Relaxed structures from a DFT study of these cases:
- tricarbonyl(cycloheptatriene)molybdenum adsorbed on a full inhibitor layer of trimethoxy(propyl)silane (bound by Si(nPr)(OMe)3 + H* → SiC5H13O2* + CH4O; 2.8 per nm²) on amorphous SiO2 with 4.1 OH per nm²
- the reaction [C5H13O2Si]* + Mo(cht)(CO)3 → [C5H13O2Si]Mo(cht)(CO)2* + CO (Mo(cht)(CO)3 = tricarbonyl(cycloheptatriene)molybdenum) at a full inhibitor layer of trimethoxy(propyl)silane (bound by Si(nPr)(OMe)3 + H* → SiC5H13O2* + CH4O; 2.8 per nm²) on amorphous SiO2 with 4.1 OH per nm²
- the reaction O-H* + Mo(cht)(CO)3 → O-Mo(CO)3(cht·H)* (Mo(cht)(CO)3 = tricarbonyl(cycloheptatriene)molybdenum) at a full inhibitor layer of trimethoxy(propyl)silane (bound by Si(nPr)(OMe)3 + H* → SiC5H13O2* + CH4O; 2.8 per nm²) on amorphous SiO2 with 4.1 OH per nm²
- the reaction Mo(cht)(CO)3 → Mo(cht)(CO)2* + CO (Mo(cht)(CO)3 = tricarbonyl(cycloheptatriene)molybdenum) at a full inhibitor layer of trimethoxy(propyl)silane (bound by Si(nPr)(OMe)3 + H* → SiC5H13O2* + CH4O; 2.8 per nm²) on amorphous SiO2 with 4.1 OH per nm²
- tricarbonyl(cycloheptatriene)molybdenum adsorbed on a full inhibitor layer of trimethoxy(propyl)silane (bound by Si(nPr)(OMe)3 + H* → SiC5H13O2* + CH4O; 2.8 per nm²), less one molecule per cell, on amorphous SiO2 with 4.1 OH per nm²
- the reaction Mo(cht)(CO)3 → Mo(cht)(CO)2* + CO (Mo(cht)(CO)3 = tricarbonyl(cycloheptatriene)molybdenum) at a full inhibitor layer of trimethoxy(propyl)silane (bound by Si(nPr)(OMe)3 + H* → SiC5H13O2* + CH4O; 2.8 per nm²), less one molecule per cell, on amorphous SiO2 with 4.1 OH per nm²
- the reaction O-H* + Mo(cht)(CO)3 → O-Mo(CO)3(cht·H)* (Mo(cht)(CO)3 = tricarbonyl(cycloheptatriene)molybdenum) at a full inhibitor layer of trimethoxy(propyl)silane (bound by Si(nPr)(OMe)3 + H* → SiC5H13O2* + CH4O; 2.8 per nm²), less one molecule per cell, on amorphous SiO2 with 4.1 OH per nm²
- the reaction [C5H13O2Si]* + Mo(cht)(CO)3 → [C5H13O2Si]Mo(cht)(CO)2* + CO (Mo(cht)(CO)3 = tricarbonyl(cycloheptatriene)molybdenum) at a full inhibitor layer of trimethoxy(propyl)silane (bound by Si(nPr)(OMe)3 + H* → SiC5H13O2* + CH4O; 2.8 per nm²), less one molecule per cell, on amorphous SiO2 with 4.1 OH per nm²

They can include metastable forms and reference structures, such as a clean host or a free molecule. Learned potentials proposed many of the starting structures, and made any amorphous part.

A slab (C25H56MoO69Si32), relaxed in r2SCAN+rVV10 with the first 34 atoms held:
183
Lattice="12.0481 0 0 -0.1842 12.0409 0 0 0 30" pbc="T T F"
H 6.495 8.504 6
H 1.397 2.37 6.221
H 5.891 4.253 6.189
H 11.44 11.547 6.236
O 0.269 11.591 6.618
O 0.771 2.226 6.933
O 8.161 3.645 7.092
H 10.633 4.226 7.212
Si 6.606 3.958 7.436
Si 6.571 8.685 7.449
Si 0.771 0.764 7.654
O 7.192 10.182 7.744
H 2.94 4.14 7.884
Si 9.444 3.98 8.027
O 5.941 2.668 8.148
O 7.549 7.546 8.092
O 5.076 8.57 8.086
O 2.237 0.405 8.21
O 6.488 5.182 8.481
O 9.145 0.083 8.704
O 11.695 0.874 8.784
O 9.067 5.368 8.81
O 3.884 10.753 8.875
O 9.703 2.679 8.951
Si 7.654 6.183 8.968
Si 7.948 10.878 9.001
Si 3.326 0.06 9.346
Si 10.2 1.178 9.301
Si 4.285 9.267 9.312
O 8.806 9.659 9.647
O 2.968 8.441 9.835
O 6.863 11.426 10.101
O 5.329 9.28 10.562
O 2.308 11.819 10.685
Si 3.024 4.306 9.329
O 3.033 5.899 9.481
O 4.473 1.161 9.663
Si 5.365 2.512 9.66
O 4.384 3.74 9.993
O 1.801 3.61 10.135
O 7.302 6.47 10.514
Si 2.847 7.029 10.59
O 6.563 2.624 10.76
O 10.348 1.086 10.901
Si 9.192 9.478 11.22
O 1.402 6.78 11.294
O 11.749 3.27 11.549
O 10.657 10.051 11.503
O 4.119 7.056 11.611
Si 1.321 3.328 11.657
O 9.019 7.96 11.724
Si 7.107 11.477 11.721
O 9.067 3.163 11.825
Si 10.491 2.334 11.919
Si 4.977 8.414 11.926
O 7.965 0.857 12.031
Si 7.604 2.422 11.981
Si 7.667 7.088 11.957
Si 1.987 0.309 12.117
O 8.156 10.335 12.104
O 1.988 1.94 12.194
O 0.291 11.872 12.32
O 6.411 7.97 12.521
O 1.742 4.575 12.634
Si 1.188 6.11 12.768
Si 11.402 10.66 12.803
O 5.905 11.319 12.8
O 4.014 9.298 12.875
O 7.963 5.934 13.023
O 0.256 9.413 13.303
O 2.709 11.635 13.25
O 10.752 1.845 13.421
O 7.043 2.792 13.449
O 11.749 6.048 13.413
H 9.374 3.858 13.585
O 1.936 7.207 13.722
Si 3.338 10.311 13.944
O 10.373 11.313 13.888
Si 1.123 8.506 14.327
Si 10.265 0.76 14.522
O 9.308 4.208 14.482
Si 8.587 5.66 14.495
Si 5.915 11.348 14.451
O 8.716 1.104 14.828
H 0.937 2.764 14.83
O 9.701 6.797 14.834
H 4.636 7.409 14.837
Si 7.331 1.972 14.85
Si 11.285 6.498 14.936
O 2.28 9.493 14.862
O 6.197 0.82 14.967
O 4.474 10.815 14.956
H 2.393 1.753 15.063
O 7.017 10.372 15.11
O 0.051 7.862 15.349
H 9.747 9.324 15.346
C 1.759 2.525 15.512
O 7.462 5.576 15.645
H 2.356 3.429 15.654
O 11.081 0.95 15.883
C 4.892 7.589 15.883
H 7.205 3.888 16.04
O 11.668 5.362 16.013
H 7.069 6.425 15.955
O 6.279 7.914 15.988
O 7.117 2.917 16.123
H 4.261 8.39 16.272
Si 6.925 9.369 16.42
C 9.643 9.531 16.409
H 4.707 6.681 16.459
H 9.698 10.61 16.568
O 0.769 11.458 16.611
O 1.262 2.112 16.778
O 8.419 9.008 16.906
H 10.454 9.042 16.945
Si 0.243 0.852 16.972
H 2.071 6.841 17.008
H 2.795 11.217 16.979
H 4.951 1.937 17.102
H 9.504 2.845 17.16
H 1.753 9.856 17.429
C 1.828 10.943 17.409
H 8.916 4.482 17.516
H 4.901 10.203 17.551
Si 11.499 5.38 17.653
H 9.217 0.241 17.811
C 5.956 10.088 17.825
C 9.493 3.639 17.906
O 10.497 6.654 17.872
H 3.337 3.424 18.005
H 6.321 11.103 18.028
C 4.729 1.699 18.14
C 1.767 6.922 18.058
H 1.041 7.743 18.091
H 4.264 0.705 18.158
O 10.831 4.019 18.228
H 1.722 4.756 18.293
O 6.375 5.643 18.286
H 6.937 1.779 18.358
H 1.783 11.314 18.44
C 1.079 5.62 18.486
H 3.439 8.2 18.588
C 11.759 0.888 18.742
C 3.79 2.733 18.704
H 10.954 10.842 18.73
H 9.004 3.28 18.815
C 9.369 0.028 18.874
C 6.016 1.699 18.922
H 3.724 6.483 18.885
C 2.969 7.272 18.92
H 9.226 7.829 18.943
H 5.742 8.201 18.863
H 11.319 1.863 18.963
C 6.021 4.876 19.075
C 9.885 6.978 19.115
C 6.081 9.218 19.085
H 8.546 11.225 19.144
C 10.649 11.788 19.192
H 0.646 0.866 19.317
H 9.029 0.907 19.427
H 7.138 9.12 19.354
H 9.29 6.141 19.492
H 0.904 5.632 19.569
H 10.636 7.244 19.866
C 3.241 2.676 19.968
H 2.681 7.399 19.966
H 4.254 9.932 20.015
H 2.377 3.3 20.173
C 6.103 1.356 20.254
C 5.304 9.772 20.272
H 10.748 11.64 20.272
Mo 5.368 3.58 20.405
H 5.714 10.734 20.585
H 7.086 1.13 20.654
C 3.782 1.981 21.102
H 5.338 9.091 21.124
C 5.048 1.391 21.228
C 4.545 5.086 21.366
C 6.95 3.984 21.507
H 3.186 2.014 22.006
O 4.107 5.974 21.962
H 5.302 1.026 22.216
O 7.866 4.251 22.158

A slab (C25H56MoO69Si32), relaxed in r2SCAN+rVV10 with the first 34 atoms held:
183
Lattice="12.0481 0 0 -0.1842 12.0409 0 0 0 30" pbc="T T F"
H 6.495 8.504 6
H 1.397 2.37 6.221
H 5.891 4.253 6.189
H 11.44 11.547 6.236
O 0.269 11.591 6.618
O 0.771 2.226 6.933
O 8.161 3.645 7.092
H 10.633 4.226 7.212
Si 6.606 3.958 7.436
Si 6.571 8.685 7.449
Si 0.771 0.764 7.654
O 7.192 10.182 7.744
H 2.94 4.14 7.884
Si 9.444 3.98 8.027
O 5.941 2.668 8.148
O 7.549 7.546 8.092
O 5.076 8.57 8.086
O 2.237 0.405 8.21
O 6.488 5.182 8.481
O 9.145 0.083 8.704
O 11.695 0.874 8.784
O 9.067 5.368 8.81
O 3.884 10.753 8.875
O 9.703 2.679 8.951
Si 7.654 6.183 8.968
Si 7.948 10.878 9.001
Si 3.326 0.06 9.346
Si 10.2 1.178 9.301
Si 4.285 9.267 9.312
O 8.806 9.659 9.647
O 2.968 8.441 9.835
O 6.863 11.426 10.101
O 5.329 9.28 10.562
O 2.308 11.819 10.685
Si 3.012 4.304 9.328
O 3.042 5.899 9.471
O 4.471 1.158 9.66
Si 5.358 2.512 9.658
O 4.368 3.733 9.992
O 1.781 3.629 10.141
O 7.309 6.459 10.519
Si 2.859 7.026 10.58
O 6.537 2.622 10.767
O 10.354 1.114 10.902
Si 9.186 9.467 11.217
O 1.415 6.787 11.282
O 10.662 10.028 11.476
O 11.726 3.302 11.573
O 4.125 7.052 11.608
Si 1.294 3.34 11.66
O 9.016 7.953 11.738
Si 7.113 11.484 11.721
O 9.032 3.179 11.761
Si 10.448 2.378 11.927
Si 4.99 8.406 11.923
O 7.959 0.866 12.03
Si 7.6 2.438 11.973
Si 7.682 7.055 11.969
Si 1.974 0.317 12.107
O 8.16 10.337 12.102
O 1.963 1.947 12.191
O 0.285 11.863 12.312
O 6.416 7.937 12.526
O 1.73 4.582 12.645
Si 1.194 6.122 12.75
Si 11.404 10.639 12.77
O 5.914 11.318 12.808
O 4.025 9.298 12.872
O 8.004 5.889 13.024
O 2.702 11.641 13.238
O 0.272 9.4 13.268
O 10.734 1.818 13.405
O 7.026 2.785 13.446
O 11.737 6.112 13.354
O 1.942 7.204 13.725
Si 3.336 10.319 13.926
O 10.363 11.263 13.859
Si 1.129 8.512 14.311
Si 10.242 0.714 14.471
O 9.358 4.157 14.513
Si 8.613 5.6 14.497
Si 5.906 11.348 14.455
H 4.572 7.497 14.654
O 8.695 1.044 14.795
Si 7.34 1.953 14.825
H 1.045 2.493 14.83
O 9.704 6.768 14.846
Si 11.296 6.526 14.882
O 2.275 9.508 14.852
O 4.455 10.832 14.949
O 6.19 0.818 14.986
H 2.431 1.4 15.11
O 6.979 10.346 15.131
O 0.046 7.885 15.338
H 9.692 3.9 15.39
H 9.694 9.328 15.403
C 1.837 2.216 15.531
O 7.463 5.54 15.632
H 2.485 3.082 15.678
C 4.814 7.552 15.714
O 11.051 0.887 15.843
O 11.741 5.362 15.915
H 7.003 6.383 15.858
O 6.205 7.842 15.881
H 7.202 3.873 16.015
O 7.22 2.898 16.116
H 4.607 6.587 16.175
H 4.19 8.315 16.182
Si 6.839 9.281 16.382
C 9.533 9.511 16.463
H 9.515 10.59 16.637
O 0.546 11.235 16.749
O 1.287 1.85 16.795
O 8.322 8.905 16.904
Si 0.138 0.705 16.98
H 10.355 9.067 17.024
H 4.567 1.577 17.135
H 2.247 5.302 17.213
H 2.115 9.996 17.196
O 10.203 3.873 17.328
H 4.812 10.23 17.369
Si 11.269 5.123 17.461
C 1.414 10.65 17.713
H 1.041 7.436 17.803
C 5.793 9.939 17.762
O 5.658 5.324 17.912
O 10.485 6.486 17.881
H 6.749 1.691 17.991
H 6.249 10.864 18.136
C 4.577 1.309 18.191
H 8.831 2.646 18.226
C 1.946 5.504 18.247
H 2.753 7.515 18.231
H 4.28 0.255 18.256
H 8.424 4.371 18.284
H 1.986 11.407 18.263
H 2.92 2.773 18.351
H 0.849 3.643 18.445
C 9.239 3.647 18.359
H 0.838 10.056 18.431
H 9.521 0.204 18.459
C 1.811 7.008 18.451
H 5.24 7.987 18.521
C 0.66 4.716 18.556
C 11.547 0.913 18.704
C 5.974 1.498 18.722
H 11.259 1.959 18.841
C 5.559 4.585 18.793
C 3.612 2.189 18.941
H 2.755 5.13 18.881
C 5.616 8.938 18.912
H 10.467 10.991 18.906
H 9.438 7.822 18.996
C 10.203 12.036 19.1
C 10.118 6.985 19.156
H 0.344 0.748 19.386
H 9.692 3.72 19.354
H 6.592 8.709 19.352
H 1.55 7.238 19.488
H 0.37 4.877 19.603
H 3.68 9.656 19.568
H 11 7.332 19.703
H 9.604 6.229 19.756
C 6.368 1.209 20.012
C 4.669 9.451 19.99
H 7.433 1.14 20.205
C 3.345 2.089 20.291
Mo 5.354 3.314 20.282
H 5.038 10.383 20.424
C 9.998 0.154 20.564
H 2.455 2.59 20.662
H 9.713 1.187 20.783
H 4.543 8.724 20.795
H 8.979 11.544 20.835
C 7.019 4.019 21.051
C 5.536 1.139 21.182
H 10.654 11.946 21.217
C 4.196 1.531 21.306
C 4.481 4.753 21.3
O 7.984 4.471 21.503
O 3.999 5.622 21.891
H 6.034 0.855 22.101
H 3.789 1.511 22.31

A slab (C15H48O66Si32), relaxed in r2SCAN+rVV10 with the first 34 atoms held:
161
Lattice="12.0481 0 0 -0.1842 12.0409 0 0 0 30" pbc="T T F"
H 6.495 8.504 6
H 1.397 2.37 6.221
H 5.891 4.253 6.189
H 11.44 11.547 6.235
O 0.269 11.591 6.618
O 0.771 2.226 6.933
O 8.161 3.645 7.092
H 10.633 4.226 7.212
Si 6.606 3.958 7.436
Si 6.571 8.685 7.449
Si 0.771 0.764 7.654
O 7.192 10.182 7.744
H 2.94 4.14 7.884
Si 9.444 3.98 8.027
O 5.941 2.668 8.148
O 7.549 7.546 8.092
O 5.076 8.57 8.086
O 2.237 0.405 8.21
O 6.488 5.182 8.481
O 9.145 0.083 8.704
O 11.695 0.874 8.784
O 9.067 5.368 8.81
O 3.884 10.753 8.875
O 9.703 2.679 8.951
Si 7.654 6.183 8.968
Si 7.948 10.878 9.001
Si 3.326 0.06 9.346
Si 10.2 1.178 9.301
Si 4.285 9.267 9.312
O 8.806 9.659 9.647
O 2.968 8.441 9.835
O 6.863 11.426 10.101
O 5.329 9.28 10.562
O 2.308 11.819 10.685
Si 3.006 4.301 9.327
O 3.011 5.895 9.478
O 4.469 1.162 9.659
Si 5.355 2.515 9.659
O 4.368 3.74 9.988
O 1.781 3.604 10.13
O 7.301 6.465 10.516
Si 2.845 7.028 10.585
O 6.53 2.626 10.774
O 10.355 1.113 10.903
Si 9.189 9.472 11.219
O 1.403 6.795 11.299
O 10.667 10.019 11.499
O 11.727 3.306 11.571
O 4.121 7.046 11.601
O 9.03 3.181 11.741
Si 1.297 3.329 11.652
O 9.008 7.958 11.736
Si 7.113 11.488 11.718
Si 10.445 2.383 11.919
Si 4.979 8.405 11.919
O 7.949 0.872 12.04
Si 7.597 2.446 11.978
Si 7.67 7.066 11.963
Si 1.981 0.307 12.115
O 8.168 10.349 12.101
O 1.957 1.937 12.192
O 0.298 11.839 12.326
O 6.407 7.945 12.528
O 1.75 4.576 12.624
Si 1.203 6.11 12.764
Si 11.402 10.634 12.799
O 5.904 11.303 12.786
O 4.006 9.286 12.864
O 7.984 5.903 13.02
O 2.715 11.639 13.245
O 0.238 9.382 13.33
O 10.725 1.841 13.405
O 11.766 6.057 13.417
O 7.049 2.809 13.456
O 1.956 7.197 13.728
Si 3.341 10.312 13.93
O 10.366 11.289 13.875
Si 1.141 8.494 14.336
Si 5.916 11.35 14.432
Si 10.245 0.74 14.484
O 9.352 4.178 14.462
Si 8.616 5.628 14.482
H 0.868 2.856 14.702
H 4.684 7.59 14.745
O 8.699 1.064 14.815
Si 7.332 1.961 14.836
O 9.713 6.788 14.831
O 6.183 0.822 14.943
Si 11.299 6.506 14.929
O 2.286 9.496 14.862
O 4.483 10.799 14.941
H 2.369 1.991 15.127
H 10.064 4.05 15.099
O 7.022 10.374 15.096
H 9.663 9.309 15.313
O 0.094 7.832 15.383
C 1.647 2.742 15.462
H 2.159 3.698 15.577
O 7.472 5.588 15.626
C 4.928 7.595 15.808
O 11.06 0.936 15.851
H 7.074 6.462 15.861
H 7.196 3.861 16.023
O 11.608 5.312 15.988
O 6.308 7.914 15.997
O 7.183 2.893 16.13
H 4.752 6.597 16.211
H 4.279 8.307 16.32
Si 6.92 9.394 16.413
C 9.625 9.531 16.377
H 9.725 10.608 16.518
O 0.974 11.739 16.566
O 1.075 2.388 16.717
H 2.279 6.414 16.723
Si 0.232 1.005 16.925
H 10.445 9.018 16.875
O 8.407 9.063 16.95
H 2.655 10.64 16.916
H 9.53 2.964 17.193
H 2.973 0.295 17.417
H 4.879 10.341 17.389
C 2.12 11.47 17.368
H 8.948 4.613 17.527
Si 11.624 5.39 17.646
H 9.226 0.271 17.741
C 2.266 6.413 17.819
C 5.889 10.137 17.759
C 9.508 3.766 17.934
O 10.787 6.775 17.893
H 0.98 8.163 17.961
H 2.704 8.533 18.003
H 6.312 11.12 18.003
H 1.662 4.339 18.09
H 3.28 6.142 18.132
O 10.834 4.132 18.303
C 1.291 5.342 18.323
C 1.948 7.814 18.327
H 1.828 11.186 18.386
H 11.028 10.895 18.581
C 11.742 0.962 18.692
H 8.986 3.398 18.818
H 5.396 8.29 18.772
C 9.203 12.028 18.784
H 11.256 1.905 18.954
H 9.519 7.96 18.956
C 5.816 9.271 19.023
H 8.619 11.126 18.98
C 10.307 7.232 19.148
C 10.681 11.803 19.088
H 0.627 0.954 19.268
H 8.987 0.794 19.403
H 1.224 5.387 19.418
H 1.927 7.833 19.421
H 6.827 9.079 19.395
H 9.897 6.408 19.741
H 11.11 7.712 19.717
H 3.954 10.087 19.772
C 4.976 9.916 20.118
H 10.791 11.607 20.159
H 5.393 10.885 20.406
H 4.927 9.29 21.011

A slab (C15H48O66Si32), relaxed in r2SCAN+rVV10 with the first 34 atoms held:
161
Lattice="12.0481 0 0 -0.1842 12.0409 0 0 0 30" pbc="T T F"
H 6.495 8.504 6
H 1.397 2.37 6.221
H 5.891 4.253 6.189
H 11.44 11.547 6.235
O 0.269 11.591 6.618
O 0.771 2.226 6.933
O 8.161 3.645 7.092
H 10.633 4.226 7.212
Si 6.606 3.958 7.436
Si 6.571 8.685 7.449
Si 0.771 0.764 7.654
O 7.192 10.182 7.744
H 2.94 4.14 7.884
Si 9.444 3.98 8.027
O 5.941 2.668 8.148
O 7.549 7.546 8.092
O 5.076 8.57 8.086
O 2.237 0.405 8.21
O 6.488 5.182 8.481
O 9.145 0.083 8.704
O 11.695 0.874 8.784
O 9.067 5.368 8.81
O 3.884 10.753 8.875
O 9.703 2.679 8.951
Si 7.654 6.183 8.968
Si 7.948 10.878 9.001
Si 3.326 0.06 9.346
Si 10.2 1.178 9.301
Si 4.285 9.267 9.312
O 8.806 9.659 9.647
O 2.968 8.441 9.835
O 6.863 11.426 10.101
O 5.329 9.28 10.562
O 2.308 11.819 10.685
Si 3.007 4.3 9.327
O 3.008 5.894 9.479
O 4.469 1.163 9.659
Si 5.356 2.516 9.659
O 4.369 3.742 9.988
O 1.784 3.599 10.131
O 7.303 6.46 10.519
Si 2.844 7.028 10.585
O 6.531 2.627 10.773
O 10.355 1.111 10.903
Si 9.191 9.473 11.219
O 1.402 6.794 11.301
O 10.672 10.008 11.502
O 11.728 3.306 11.568
O 4.121 7.048 11.601
O 9.032 3.183 11.735
Si 1.297 3.326 11.653
O 9.008 7.959 11.736
Si 7.114 11.491 11.718
Si 10.446 2.384 11.916
Si 4.979 8.405 11.919
O 7.948 0.876 12.043
Si 7.599 2.45 11.976
Si 7.67 7.069 11.964
Si 1.978 0.302 12.116
O 8.171 10.352 12.099
O 1.952 1.932 12.196
O 0.296 11.83 12.33
O 6.407 7.946 12.527
O 1.752 4.572 12.625
Si 1.207 6.106 12.766
Si 11.399 10.627 12.805
O 5.903 11.307 12.784
O 4.012 9.287 12.869
O 7.989 5.916 13.032
O 2.711 11.632 13.245
O 10.724 1.842 13.402
O 11.771 6.049 13.425
O 0.231 9.379 13.354
O 7.055 2.824 13.452
O 1.958 7.196 13.728
Si 3.344 10.311 13.933
O 10.351 11.285 13.866
Si 1.147 8.489 14.348
Si 5.912 11.369 14.43
Si 10.243 0.738 14.479
O 9.347 4.18 14.455
Si 8.626 5.635 14.488
H 0.969 2.732 14.74
O 8.702 1.077 14.819
Si 7.336 1.975 14.833
H 4.967 7.715 14.78
O 6.178 0.844 14.931
Si 11.318 6.489 14.943
O 9.731 6.781 14.86
O 2.299 9.486 14.867
O 4.481 10.817 14.94
H 10.061 4.039 15.087
O 7.026 10.409 15.1
H 2.454 1.855 15.197
O 0.112 7.814 15.401
H 9.604 9.238 15.373
C 1.731 2.613 15.516
H 2.249 3.565 15.641
O 7.492 5.616 15.648
O 11.078 0.924 15.833
H 7.168 6.504 15.935
C 5.117 7.695 15.86
H 7.191 3.871 16.03
O 11.612 5.291 15.999
O 7.189 2.904 16.13
H 4.903 6.691 16.225
O 6.48 8.004 16.177
H 4.43 8.399 16.332
C 9.714 9.523 16.418
Si 6.989 9.551 16.505
H 10.092 10.544 16.468
H 2.346 6.335 16.64
O 0.919 11.618 16.596
O 1.132 2.265 16.76
Si 0.224 0.92 16.937
H 10.425 8.856 16.899
H 2.618 10.546 16.954
H 9.74 2.868 17.055
O 8.474 9.435 17.116
H 8.997 4.443 17.415
H 4.893 10.478 17.385
C 2.017 11.304 17.449
H 2.827 0.142 17.64
Si 11.684 5.354 17.664
C 2.364 6.313 17.736
C 9.606 3.633 17.823
C 5.893 10.302 17.792
H 1.717 4.249 17.975
H 3.379 6.008 18.013
H 8.89 6.873 17.975
H 1.128 8.091 17.957
H 2.864 8.415 17.953
H 6.291 11.296 18.03
O 10.962 6.76 18.082
H 9.683 0.054 18.202
C 1.38 5.254 18.25
O 10.868 4.096 18.29
C 2.098 7.71 18.282
H 1.663 10.901 18.404
C 11.62 0.902 18.665
H 9.065 3.186 18.657
C 9.695 6.907 18.714
H 10.676 10.914 18.72
H 5.416 8.46 18.822
H 11.288 1.913 18.915
C 10.313 11.929 18.915
C 5.796 9.458 19.07
H 9.668 7.883 19.196
H 0.412 0.7 19.341
H 1.358 5.273 19.346
H 2.104 7.705 19.376
H 9.537 6.126 19.462
H 6.797 9.306 19.485
H 3.879 10.223 19.727
C 4.892 10.097 20.117
C 9.761 12.003 20.333
H 5.262 11.084 20.4
H 9.54 0.955 20.54
H 8.964 11.272 20.488
H 4.829 9.488 21.021
H 10.545 11.808 21.069

A slab (C15H48O66Si32), relaxed in r2SCAN+rVV10 with the first 34 atoms held:
161
Lattice="12.0481 0 0 -0.1842 12.0409 0 0 0 30" pbc="T T F"
H 6.495 8.504 6
H 1.397 2.37 6.221
H 5.891 4.253 6.189
H 11.44 11.547 6.235
O 0.269 11.591 6.618
O 0.771 2.226 6.933
O 8.161 3.645 7.092
H 10.633 4.226 7.212
Si 6.606 3.958 7.436
Si 6.571 8.685 7.449
Si 0.771 0.764 7.654
O 7.192 10.182 7.744
H 2.94 4.14 7.884
Si 9.444 3.98 8.027
O 5.941 2.668 8.148
O 7.549 7.546 8.092
O 5.076 8.57 8.086
O 2.237 0.405 8.21
O 6.488 5.182 8.481
O 9.145 0.083 8.704
O 11.695 0.874 8.784
O 9.067 5.368 8.81
O 3.884 10.753 8.875
O 9.703 2.679 8.951
Si 7.654 6.183 8.968
Si 7.948 10.878 9.001
Si 3.326 0.06 9.346
Si 10.2 1.178 9.301
Si 4.285 9.267 9.312
O 8.806 9.659 9.647
O 2.968 8.441 9.835
O 6.863 11.426 10.101
O 5.329 9.28 10.562
O 2.308 11.819 10.685
Si 3.018 4.301 9.331
O 3.038 5.896 9.474
O 4.472 1.16 9.659
Si 5.365 2.509 9.665
O 4.379 3.736 9.992
O 1.794 3.621 10.152
O 7.296 6.466 10.513
Si 2.861 7.026 10.582
O 6.531 2.609 10.796
O 10.357 1.103 10.903
Si 9.192 9.462 11.214
O 1.419 6.787 11.29
O 10.674 10.009 11.465
O 11.728 3.294 11.566
O 4.128 7.053 11.607
Si 1.295 3.33 11.667
O 9.013 7.947 11.731
Si 7.116 11.478 11.718
O 9.038 3.165 11.757
Si 10.454 2.366 11.926
Si 4.983 8.413 11.928
Si 7.607 2.427 11.997
Si 7.666 7.069 11.959
Si 1.99 0.307 12.117
O 7.964 0.854 12.054
O 8.169 10.336 12.098
O 1.959 1.938 12.205
O 0.307 11.835 12.326
O 6.414 7.957 12.526
O 1.717 4.576 12.656
Si 1.191 6.119 12.755
Si 11.415 10.613 12.762
O 5.903 11.305 12.784
O 4.023 9.279 12.897
O 7.954 5.9 13.018
O 2.752 11.634 13.213
O 0.264 9.365 13.271
O 10.752 1.816 13.408
O 11.727 6.112 13.352
O 7.086 2.774 13.491
O 1.941 7.189 13.742
O 10.366 11.24 13.841
Si 3.347 10.324 13.943
Si 1.136 8.507 14.323
Si 5.931 11.323 14.431
Si 10.307 0.692 14.479
O 9.344 4.207 14.466
Si 8.589 5.646 14.48
O 9.675 6.827 14.808
O 8.784 1.047 14.872
Si 7.406 1.928 14.868
Si 11.26 6.551 14.862
H 4.401 7.474 14.911
O 2.274 9.511 14.857
O 6.267 0.779 14.977
H 3.291 1.764 14.961
O 7.011 10.288 15.046
O 4.486 10.818 14.957
H 10.082 4.103 15.078
H 1.734 2.588 15.193
O 0.058 7.86 15.353
C 2.433 1.863 15.626
O 7.455 5.593 15.636
H 9.772 9.809 15.716
O 1.832 0.582 15.761
O 11.21 0.816 15.81
H 6.976 6.437 15.821
O 11.56 5.345 15.91
C 4.727 7.599 15.945
H 7.24 3.829 16.047
O 6.124 7.883 15.98
O 7.274 2.864 16.165
H 4.144 8.396 16.41
Si 6.869 9.306 16.358
H 4.551 6.667 16.487
Si 0.477 0.282 16.62
H 2.783 2.231 16.595
C 9.524 9.542 16.743
O 0.166 10.698 16.724
O 8.33 8.766 16.788
H 2.067 6.202 17
H 10.048 2.78 17.078
H 10.333 8.941 17.15
H 2.131 4.483 17.304
H 9.428 10.457 17.339
H 9.327 4.374 17.406
H 2.043 10.06 17.365
Si 11.937 5.382 17.523
H 4.966 10.349 17.525
H 0.693 8.916 17.574
C 0.986 9.964 17.63
C 1.727 5.424 17.697
C 6.034 10.227 17.74
H 6.442 11.246 17.714
C 9.959 3.581 17.815
H 9.245 6.863 18.061
H 0.538 2.151 18.186
O 11.257 4.057 18.18
O 11.323 6.732 18.203
C 0.511 1.062 18.294
H 10.431 0.89 18.632
H 6.006 7.518 18.628
H 9.473 3.183 18.707
H 0.842 10.311 18.659
H 1.447 0.784 18.796
C 10.036 6.823 18.814
H 3.37 5.793 19.047
C 2.28 5.696 19.101
H 4.498 8.319 19.076
C 6.233 9.621 19.136
C 11.359 0.679 19.173
C 5.566 8.26 19.3
H 7.304 9.526 19.342
H 11.173 11.639 19.349
H 10.006 7.746 19.393
H 9.867 5.977 19.486
H 1.901 6.66 19.455
H 2.273 3.629 19.758
H 5.835 10.31 19.886
C 1.918 4.605 20.1
H 0.836 4.526 20.229
H 11.321 2.497 20.342
H 5.67 7.887 20.32
C 11.352 1.417 20.505
H 10.493 1.136 21.119
H 0.21 1.198 21.076
H 2.36 4.798 21.079
